Relaxed surfaces of IrPt3Sb4 (P-3m1)

Miller indices refer to the conventional cell with roughly a = 4.1 Å, c = 11.0 Å. A slab's termination, or an adsorbate's site, needn't be the most stable one. Unless it was free, the lattice is the bulk crystal's, which may come from another functional.

A (10-10) slab (3 Ir, 9 Pt and 12 Sb atoms), relaxed in r2SCAN:
24
Lattice="4.1414 0 0 0 11.0621 0 0 0 23.8843" pbc="T T F"
Sb 0 4.039 7.312
Sb 0 9.742 7.318
Pt 2.071 2.697 8.511
Pt 2.071 5.455 8.479
Pt 2.071 8.26 8.479
Ir 2.071 11.002 8.498
Sb 0 6.866 9.445
Sb 0 1.29 9.518
Sb 2.071 4.112 10.833
Sb 2.071 9.757 10.782
Ir 0 0 11.942
Pt 0 5.531 11.942
Pt 0 8.307 11.855
Pt 0 2.755 12.029
Sb 2.071 1.305 13.102
Sb 2.071 6.95 13.052
Sb 0 4.196 14.439
Sb 0 9.772 14.366
Ir 2.071 0.06 15.386
Pt 2.071 2.802 15.405
Pt 2.071 5.607 15.405
Pt 2.071 8.365 15.374
Sb 0 1.32 16.566
Sb 0 7.023 16.573

A (10-13) slab (8 Ir, 24 Pt and 32 Sb atoms), relaxed in r2SCAN:
64
Lattice="4.1414 0 0 0 30.8638 0 0 0 24.604" pbc="T T F"
Sb 2.071 8.88 7.581
Sb 0 24.252 7.642
Sb 2.071 12.42 7.721
Pt 0 10.563 7.972
Pt 2.071 25.916 8.037
Sb 0 27.923 8.009
Sb 2.071 0.38 8.217
Pt 0 21.701 8.68
Pt 2.071 6.375 8.779
Sb 0 15.62 8.931
Sb 0 19.112 9.016
Sb 2.071 3.798 9.072
Pt 0 2.098 9.248
Pt 2.071 17.271 9.181
Ir 0 13.014 9.464
Ir 0 30.237 9.576
Ir 2.071 28.189 9.784
Sb 0 6.768 10.315
Pt 2.071 8.685 10.305
Sb 2.071 22.03 10.268
Pt 0 23.891 10.337
Sb 0 10.519 10.546
Sb 2.071 25.665 10.627
Pt 2.071 19.409 10.972
Pt 0 4.098 11.147
Sb 2.071 13.132 11.23
Sb 0 28.239 11.52
Pt 0 14.945 11.59
Sb 0 1.158 11.703
Pt 2.071 30.102 11.652
Sb 2.071 16.743 11.821
Ir 2.071 10.639 12.234
Ir 0 25.654 12.37
Sb 0 19.55 12.783
Sb 2.071 4.271 12.901
Pt 0 6.191 12.952
Pt 2.071 21.348 13.014
Sb 2.071 8.054 13.084
Sb 0 23.161 13.374
Pt 2.071 1.331 13.457
Pt 0 16.884 13.632
Sb 0 10.628 13.977
Sb 2.071 25.774 14.058
Pt 2.071 12.402 14.267
Sb 0 14.263 14.336
Pt 0 27.608 14.299
Sb 2.071 29.525 14.289
Ir 0 8.103 14.82
Ir 2.071 6.055 15.028
Ir 2.071 23.279 15.14
Pt 2.071 3.331 15.356
Pt 0 19.022 15.423
Sb 0 1.631 15.532
Sb 2.071 17.18 15.588
Sb 2.071 20.673 15.673
Pt 0 29.918 15.825
Pt 2.071 14.592 15.924
Sb 0 5.048 16.387
Sb 2.071 8.37 16.595
Pt 0 10.377 16.567
Pt 2.071 25.73 16.632
Sb 0 23.873 16.883
Sb 2.071 12.041 16.962
Sb 0 27.412 17.023

A (11-20) slab (5 Ir, 15 Pt and 20 Sb atoms), relaxed in r2SCAN:
40
Lattice="7.1732 0 0 0 11.0621 0 0 0 22.6029" pbc="T T F"
Sb 2.273 1.329 7.102
Sb 4.908 4.14 7.103
Sb 2.266 6.922 7.103
Sb 4.901 9.734 7.102
Ir 0 0 7.522
Pt 7.153 2.746 7.507
Pt 0 5.531 7.546
Pt 0.021 8.317 7.507
Ir 3.587 0 9.144
Pt 3.629 2.758 9.151
Pt 3.587 5.531 9.158
Pt 3.544 8.304 9.151
Sb 5.907 1.291 9.3
Sb 1.3 4.102 9.284
Sb 5.873 6.96 9.284
Sb 1.267 9.772 9.3
Ir 0 0 11.301
Sb 2.426 1.281 11.301
Pt 0.025 2.755 11.301
Sb 4.785 4.146 11.301
Pt 0 5.531 11.301
Sb 2.389 6.916 11.301
Pt 7.148 8.307 11.301
Sb 4.747 9.781 11.301
Sb 5.907 1.291 13.303
Sb 1.3 4.102 13.319
Sb 5.873 6.96 13.319
Sb 1.267 9.772 13.303
Pt 3.587 5.531 13.444
Ir 3.587 0 13.459
Pt 3.629 2.758 13.452
Pt 3.544 8.304 13.452
Ir 0 0 15.081
Pt 7.153 2.746 15.096
Pt 0 5.531 15.057
Pt 0.021 8.317 15.096
Sb 2.273 1.329 15.501
Sb 4.908 4.14 15.499
Sb 2.266 6.922 15.499
Sb 4.901 9.734 15.501

A (10-11) slab (6 Ir, 18 Pt and 24 Sb atoms), relaxed in r2SCAN:
48
Lattice="8.2829 0 0 2.0707 11.629 0 0 0 24.5553" pbc="T T F"
Sb 2.047 9.584 7.544
Sb 6.227 9.57 7.548
Pt 4.13 7.828 8.211
Pt 8.282 7.745 8.349
Sb 8.273 2.351 8.43
Pt 8.277 4.855 8.725
Sb 2.166 6.191 8.662
Sb 6.106 6.193 8.661
Sb 4.157 2.967 8.972
Ir 4.133 10.421 9.035
Ir 8.284 10.378 9.084
Pt 2.07 1.412 9.796
Pt 6.214 1.398 9.827
Sb 2.073 11.378 10.449
Sb 6.206 11.415 10.402
Pt 2.167 4.114 10.506
Pt 6.137 4.097 10.536
Sb 4.136 8.51 10.809
Sb 8.29 8.474 10.857
Pt 2.106 6.759 11.394
Pt 6.179 6.768 11.385
Sb 8.282 5.021 12.032
Sb 4.152 5.003 12.097
Ir 2.069 9.401 12.305
Ir 6.214 9.432 12.251
Sb 2.06 2.201 12.458
Sb 6.213 2.184 12.523
Pt 4.106 0.445 13.161
Pt 8.316 0.436 13.171
Sb 4.147 10.323 13.747
Sb 8.276 10.36 13.698
Pt 4.045 3.09 14.049
Pt 8.358 3.108 14.019
Sb 6.21 7.455 14.107
Sb 2.077 7.419 14.153
Pt 8.281 5.807 14.728
Pt 4.143 5.793 14.759
Ir 4.15 8.412 15.52
Ir 8.282 8.455 15.472
Sb 2.055 4.238 15.584
Pt 6.218 2.349 15.831
Sb 4.046 1.013 15.893
Sb 8.389 1.011 15.894
Sb 6.222 4.854 16.125
Pt 8.284 11.088 16.206
Pt 4.153 11.005 16.344
Sb 6.236 9.25 17.011
Sb 2.056 9.264 17.007
